Relaxed structures: Fm-3m PbSe(100) on F-43m BeS(100)

5 cells of PbSe(100) on 8 of BeS(100), with [031] along [001]; the film is strained by +0.1% and +0.1% in the plane and +0.2% along its normal. The learned potential PET-MAD placed the film on the substrate, for up to three pairs of terminations. DFT then relaxed up to 6 Å on each side of the interface, with the rest of the substrate held and the rest of the film rigid, and the same atoms of each slab alone.

The interface (64 Be, 40 Pb, 64 S and 40 Se atoms), relaxed in r2SCAN+rVV10:
208
Lattice="6.8798 6.8798 0 -6.8798 6.8798 0 0 0 56" pbc="T T F"
Be 0 0.002 7.157
Be -3.44 3.442 7.157
Be 3.44 3.442 7.157
Be 0 6.881 7.157
S -0.003 1.859 7.321
S 0 5.022 7.322
S -3.442 5.299 7.321
S 3.437 5.299 7.321
S -3.44 8.462 7.322
S 3.44 8.462 7.322
S -0.003 8.739 7.321
S 0 11.902 7.322
Be 1.719 1.719 8.573
Be -1.721 5.159 8.573
Be 1.721 5.157 8.575
Be 5.159 5.159 8.573
Be -1.719 8.596 8.575
Be 1.719 8.598 8.573
Be 5.16 8.596 8.575
Be 1.721 12.036 8.575
S -1.726 3.438 9.798
S 1.725 3.439 9.799
S -5.165 6.878 9.798
S -1.714 6.878 9.799
S 1.714 6.878 9.798
S 5.165 6.878 9.799
S -1.726 10.318 9.798
S 1.725 10.318 9.799
Be 0 0 11.016
Be -3.44 3.44 11.016
Be 0 3.44 11.008
Be 3.439 3.44 11.016
Be -3.439 6.88 11.008
Be 0 6.88 11.016
Be 3.44 6.88 11.008
Be 0 10.32 11.008
S 0 1.72 12.211
S -3.44 5.16 12.211
S 0 5.16 12.211
S 3.44 5.16 12.211
S -3.44 8.6 12.211
S 0 8.6 12.211
S 3.44 8.6 12.211
S 0 12.04 12.211
Be -1.72 1.72 13.427
Be 1.72 1.72 13.427
Be -5.16 5.16 13.427
Be -1.72 5.16 13.427
Be 1.72 5.16 13.427
Be 5.16 5.16 13.427
Be -1.72 8.6 13.427
Be 1.72 8.6 13.427
S -1.72 3.44 14.644
S 1.72 3.44 14.644
S -5.16 6.88 14.644
S -1.72 6.88 14.644
S 1.72 6.88 14.644
S 5.16 6.88 14.644
S -1.72 10.32 14.644
S 1.72 10.32 14.644
Be 0 0 15.86
Be -3.44 3.44 15.86
Be 0 3.44 15.86
Be 3.44 3.44 15.86
Be -3.44 6.88 15.86
Be 0 6.88 15.86
Be 3.44 6.88 15.86
Be 0 10.32 15.86
S 0 1.72 17.076
S -3.44 5.16 17.076
S 0 5.16 17.076
S 3.44 5.16 17.076
S -3.44 8.6 17.076
S 0 8.6 17.076
S 3.44 8.6 17.076
S 0 12.04 17.076
Be -1.72 1.72 18.292
Be 1.72 1.72 18.292
Be -5.16 5.16 18.292
Be -1.72 5.16 18.292
Be 1.72 5.16 18.292
Be 5.16 5.16 18.292
Be -1.72 8.6 18.292
Be 1.72 8.6 18.292
S -1.72 3.44 19.508
S 1.72 3.44 19.508
S -5.16 6.88 19.508
S -1.72 6.88 19.508
S 1.72 6.88 19.508
S 5.16 6.88 19.508
S -1.72 10.32 19.508
S 1.72 10.32 19.508
Be 0.002 0.049 20.702
Be -3.435 3.44 20.722
Be 3.434 3.443 20.73
Be 0.004 3.464 20.734
Be 0.001 6.824 20.708
Be -3.451 6.891 20.724
Be 3.435 6.86 20.724
Be 0.006 10.302 20.688
S 0 1.735 21.923
S 3.419 5.148 21.941
S -3.426 5.176 21.902
S -3.481 8.607 21.936
S 3.45 8.58 21.89
S 0.007 5.183 21.97
S 0.01 8.598 21.987
S 0.027 11.999 21.962
Be -1.74 1.771 23.118
Be 1.674 1.741 23.19
Be -5.036 5.112 23.204
Be 1.709 5.145 23.241
Be -1.745 5.203 23.171
Be 5.121 5.207 23.153
Be 1.882 8.518 23.246
Be -1.813 8.562 23.183
Be -0.014 10.25 23.484
S -1.93 3.481 24.3
S 5.339 6.938 24.32
S -1.801 10.329 24.34
S -5.124 6.867 24.374
S -1.655 6.91 24.436
S 1.724 10.259 24.365
S 1.615 3.422 24.489
S 1.87 6.815 24.49
Be -0.246 3.269 25.247
Be -3.409 7.379 25.238
Be 3.685 6.479 25.279
Pb -6.573 6.905 26.862
Se -3.59 8.295 27.245
Pb -0.952 9.76 27.173
Se 4.394 5.683 27.275
Pb 2.993 8.688 27.337
Se -0.757 2.794 27.369
Pb 1.83 4.345 27.49
Pb -2.212 5.602 27.506
Se 0.44 7.076 27.575
Se 1.831 11.293 27.588
Se 3.227 8.48 30.287
Se -2.285 5.681 30.425
Pb 4.569 5.736 30.429
Se -6.455 7.073 30.416
Pb 0.434 7.143 30.41
Se -0.996 9.843 30.354
Pb 1.742 11.238 30.425
Pb -0.872 2.89 30.483
Se 1.843 4.292 30.46
Pb -3.696 8.396 30.459
Se -0.935 2.939 33.52
Pb 1.817 4.316 33.52
Pb -2.311 5.691 33.52
Se 4.569 5.691 33.52
Pb -6.439 7.067 33.52
Se 0.441 7.067 33.52
Se -3.687 8.443 33.52
Pb 3.193 8.443 33.52
Pb -0.935 9.819 33.52
Se 1.817 11.195 33.52
Pb -0.935 2.939 36.599
Se 1.817 4.316 36.599
Se -2.311 5.691 36.599
Pb 4.569 5.691 36.599
Se -6.439 7.067 36.599
Pb 0.441 7.067 36.599
Pb -3.687 8.443 36.599
Se 3.193 8.443 36.599
Se -0.935 9.819 36.599
Pb 1.817 11.195 36.599
Se -0.935 2.939 39.678
Pb 1.817 4.316 39.678
Pb -2.311 5.691 39.678
Se 4.569 5.691 39.678
Pb -6.439 7.067 39.678
Se 0.441 7.067 39.678
Se -3.687 8.443 39.678
Pb 3.193 8.443 39.678
Pb -0.935 9.819 39.678
Se 1.817 11.195 39.678
Pb -0.935 2.939 42.757
Se 1.817 4.316 42.757
Se -2.311 5.691 42.757
Pb 4.569 5.691 42.757
Se -6.439 7.067 42.757
Pb 0.441 7.067 42.757
Pb -3.687 8.443 42.757
Se 3.193 8.443 42.757
Se -0.935 9.819 42.757
Pb 1.817 11.195 42.757
Se -0.939 2.935 45.954
Pb 1.811 4.316 45.972
Pb -2.317 5.692 45.972
Se 4.565 5.687 45.954
Pb -6.444 7.068 45.972
Se 0.437 7.063 45.954
Se -3.691 8.439 45.954
Pb 3.187 8.444 45.972
Pb -0.941 9.82 45.972
Se 1.813 11.191 45.954
Pb -0.94 2.945 48.828
Pb 4.564 5.697 48.828
Pb 0.436 7.073 48.828
Pb -3.692 8.448 48.828
Pb 1.812 11.2 48.828
Se 1.825 4.304 48.866
Se -2.303 5.68 48.866
Se -6.431 7.056 48.866
Se 3.201 8.432 48.866
Se -0.927 9.808 48.866

The strained slab of Fm-3m PbSe(100) alone (40 Pb and 40 Se atoms), relaxed in r2SCAN+rVV10:
80
Lattice="6.8798 6.8798 0 -6.8798 6.8798 0 0 0 34.56" pbc="T T F"
Se -0.93 2.903 6.543
Se 4.574 5.654 6.542
Se 0.445 7.031 6.543
Se -3.683 8.407 6.543
Se 1.822 11.157 6.543
Pb 1.787 4.302 6.609
Pb -2.341 5.676 6.609
Pb -6.469 7.052 6.609
Pb 3.163 8.428 6.608
Pb -0.966 9.805 6.609
Pb -0.946 2.913 9.473
Se 1.814 4.283 9.503
Se -2.314 5.659 9.503
Pb 4.558 5.665 9.471
Se -6.442 7.035 9.503
Pb 0.429 7.041 9.472
Pb -3.698 8.417 9.472
Se 3.19 8.411 9.502
Se -0.938 9.787 9.503
Pb 1.805 11.169 9.472
Se -0.943 2.911 12.661
Pb 1.809 4.287 12.661
Pb -2.319 5.663 12.661
Se 4.561 5.663 12.661
Pb -6.447 7.039 12.661
Se 0.433 7.039 12.661
Se -3.695 8.415 12.661
Pb 3.185 8.415 12.661
Pb -0.943 9.79 12.661
Se 1.809 11.166 12.661
Pb -0.943 2.911 15.74
Se 1.809 4.287 15.74
Se -2.319 5.663 15.74
Pb 4.561 5.663 15.74
Se -6.447 7.039 15.74
Pb 0.433 7.039 15.74
Pb -3.695 8.415 15.74
Se 3.185 8.415 15.74
Se -0.943 9.79 15.74
Pb 1.809 11.166 15.74
Se -0.943 2.911 18.819
Pb 1.809 4.287 18.819
Pb -2.319 5.663 18.819
Se 4.561 5.663 18.819
Pb -6.447 7.039 18.819
Se 0.433 7.039 18.819
Se -3.695 8.415 18.819
Pb 3.185 8.415 18.819
Pb -0.943 9.79 18.819
Se 1.809 11.166 18.819
Pb -0.943 2.911 21.898
Se 1.809 4.287 21.898
Se -2.319 5.663 21.898
Pb 4.561 5.663 21.898
Se -6.447 7.039 21.898
Pb 0.433 7.039 21.898
Pb -3.695 8.415 21.898
Se 3.185 8.415 21.898
Se -0.943 9.79 21.898
Pb 1.809 11.166 21.898
Se -0.947 2.906 25.095
Pb 1.803 4.287 25.113
Pb -2.325 5.663 25.113
Se 4.556 5.658 25.095
Pb -6.452 7.039 25.113
Se 0.429 7.034 25.095
Se -3.699 8.41 25.095
Pb 3.179 8.415 25.113
Pb -0.949 9.791 25.113
Se 1.805 11.162 25.095
Pb -0.948 2.916 27.968
Se 1.817 4.275 28.007
Se -2.311 5.651 28.007
Pb 4.556 5.668 27.968
Se -6.439 7.027 28.007
Pb 0.428 7.044 27.968
Pb -3.7 8.42 27.968
Se 3.193 8.403 28.007
Se -0.935 9.779 28.007
Pb 1.804 11.172 27.968

The interface (64 Be, 40 Pb, 64 S and 40 Se atoms), relaxed in r2SCAN+rVV10:
208
Lattice="6.8798 6.8798 0 -6.8798 6.8798 0 0 0 57.6" pbc="T T F"
S -0.003 5.164 6.757
S -3.443 8.604 6.757
S 3.437 8.604 6.757
S -0.003 12.043 6.757
Be -1.294 5.158 8.181
Be 1.286 5.158 8.182
Be -4.734 8.598 8.181
Be -2.154 8.598 8.182
Be 2.146 8.598 8.181
Be 4.726 8.598 8.182
Be -1.294 12.038 8.181
Be 1.286 12.038 8.182
S -1.725 3.438 9.275
S 1.719 3.438 9.274
S -5.164 6.878 9.275
S -1.72 6.878 9.274
S 1.715 6.878 9.275
S 5.159 6.878 9.274
S -1.725 10.318 9.275
S 1.719 10.318 9.274
Be -0.003 0.022 10.501
Be -0.002 3.416 10.496
Be -3.442 3.462 10.501
Be 3.437 3.462 10.501
Be -3.442 6.855 10.496
Be -0.003 6.902 10.501
Be 3.438 6.855 10.496
Be -0.002 10.295 10.496
S 0 1.721 11.716
S -3.44 5.16 11.716
S 0 5.157 11.693
S 3.44 5.161 11.716
S -3.44 8.597 11.693
S 0 8.6 11.716
S 3.44 8.597 11.693
S 0 12.036 11.693
Be -1.72 1.72 12.913
Be 1.72 1.72 12.913
Be -5.16 5.16 12.913
Be -1.72 5.16 12.913
Be 1.72 5.16 12.913
Be 5.16 5.16 12.913
Be -1.72 8.6 12.913
Be 1.72 8.6 12.913
S -1.72 3.44 14.129
S 1.72 3.44 14.129
S -5.16 6.88 14.129
S -1.72 6.88 14.129
S 1.72 6.88 14.129
S 5.16 6.88 14.129
S -1.72 10.32 14.129
S 1.72 10.32 14.129
Be 0 0 15.346
Be -3.44 3.44 15.346
Be 0 3.44 15.346
Be 3.44 3.44 15.346
Be -3.44 6.88 15.346
Be 0 6.88 15.346
Be 3.44 6.88 15.346
Be 0 10.32 15.346
S 0 1.72 16.562
S -3.44 5.16 16.562
S 0 5.16 16.562
S 3.44 5.16 16.562
S -3.44 8.6 16.562
S 0 8.6 16.562
S 3.44 8.6 16.562
S 0 12.04 16.562
Be -1.72 1.72 17.778
Be 1.72 1.72 17.778
Be -5.16 5.16 17.778
Be -1.72 5.16 17.778
Be 1.72 5.16 17.778
Be 5.16 5.16 17.778
Be -1.72 8.6 17.778
Be 1.72 8.6 17.778
S -1.72 3.44 18.994
S 1.72 3.44 18.994
S -5.16 6.88 18.994
S -1.72 6.88 18.994
S 1.72 6.88 18.994
S 5.16 6.88 18.994
S -1.72 10.32 18.994
S 1.72 10.32 18.994
Be 0 0 20.21
Be -3.44 3.44 20.21
Be 0 3.44 20.21
Be 3.44 3.44 20.21
Be -3.44 6.88 20.21
Be 0 6.88 20.21
Be 3.44 6.88 20.21
Be 0 10.32 20.21
S -0.002 1.72 21.427
S -3.432 5.162 21.428
S -0.002 5.161 21.415
S 3.436 5.16 21.428
S -3.438 8.6 21.413
S -0.001 8.6 21.428
S 3.439 8.6 21.412
S 0.002 12.04 21.409
Be -1.695 5.165 22.641
Be 1.694 5.161 22.634
Be -5.139 8.598 22.625
Be -1.739 8.602 22.633
Be 1.74 8.602 22.628
Be 5.136 8.599 22.63
Be -1.7 12.04 22.622
Be 1.706 12.043 22.619
S -5.153 6.877 23.847
S 5.157 6.874 23.846
S 1.727 10.329 23.845
S -1.72 3.44 23.862
S 1.715 3.434 23.853
S -1.714 6.89 23.875
S 1.712 6.886 23.858
S -1.718 10.325 23.852
Be 0.003 0.409 24.938
Be 3.434 3.861 24.948
Be 3.434 6.45 24.946
Be 0 3 24.959
Be -3.439 3.856 24.966
Be -3.439 6.482 24.972
Be 0.006 7.317 24.985
Be 0.011 9.934 24.95
S -0.012 1.694 26.364
S -3.476 5.165 26.376
S 3.435 5.157 26.363
S 0.063 8.646 26.378
Se 0.35 6.738 29.444
Se -3.771 8.146 29.381
Se -1.046 2.666 29.49
Pb 1.742 4.033 29.461
Pb -2.408 5.401 29.489
Se 4.501 5.394 29.518
Pb -6.513 6.802 29.477
Pb 3.086 8.156 29.467
Pb -1.02 9.521 29.474
Se 1.71 10.886 29.453
Pb -3.768 8.155 32.347
Pb -1.028 2.659 32.382
Se 1.736 4.018 32.371
Se -2.412 5.403 32.419
Pb 4.487 5.398 32.395
Se -6.519 6.787 32.375
Pb 0.344 6.763 32.368
Se 3.098 8.147 32.353
Se -1.02 9.513 32.399
Pb 1.719 10.905 32.367
Se -1.022 2.646 35.545
Pb 1.73 4.022 35.545
Pb -2.398 5.398 35.545
Se 4.482 5.398 35.545
Pb -6.526 6.774 35.545
Se 0.354 6.774 35.545
Se -3.774 8.15 35.545
Pb 3.106 8.15 35.545
Pb -1.022 9.526 35.545
Se 1.73 10.902 35.545
Pb -1.022 2.646 38.624
Se 1.73 4.022 38.624
Se -2.398 5.398 38.624
Pb 4.482 5.398 38.624
Se -6.526 6.774 38.624
Pb 0.354 6.774 38.624
Pb -3.774 8.15 38.624
Se 3.106 8.15 38.624
Se -1.022 9.526 38.624
Pb 1.73 10.902 38.624
Se -1.022 2.646 41.703
Pb 1.73 4.022 41.703
Pb -2.398 5.398 41.703
Se 4.482 5.398 41.703
Pb -6.526 6.774 41.703
Se 0.354 6.774 41.703
Se -3.774 8.15 41.703
Pb 3.106 8.15 41.703
Pb -1.022 9.526 41.703
Se 1.73 10.902 41.703
Pb -1.022 2.646 44.782
Se 1.73 4.022 44.782
Se -2.398 5.398 44.782
Pb 4.482 5.398 44.782
Se -6.526 6.774 44.782
Pb 0.354 6.774 44.782
Pb -3.774 8.15 44.782
Se 3.106 8.15 44.782
Se -1.022 9.526 44.782
Pb 1.73 10.902 44.782
Se -1.027 2.642 47.978
Pb 1.724 4.023 47.997
Pb -2.404 5.399 47.997
Se 4.477 5.394 47.978
Pb -6.532 6.775 47.997
Se 0.349 6.77 47.978
Se -3.778 8.146 47.978
Pb 3.1 8.151 47.997
Pb -1.028 9.527 47.997
Se 1.725 10.898 47.978
Pb -1.027 2.651 50.852
Se 1.737 4.011 50.89
Se -2.39 5.387 50.89
Pb 4.476 5.403 50.852
Se -6.518 6.763 50.89
Pb 0.348 6.779 50.852
Se 3.113 8.139 50.89
Pb -3.779 8.155 50.852
Se -1.014 9.515 50.89
Pb 1.724 10.907 50.852
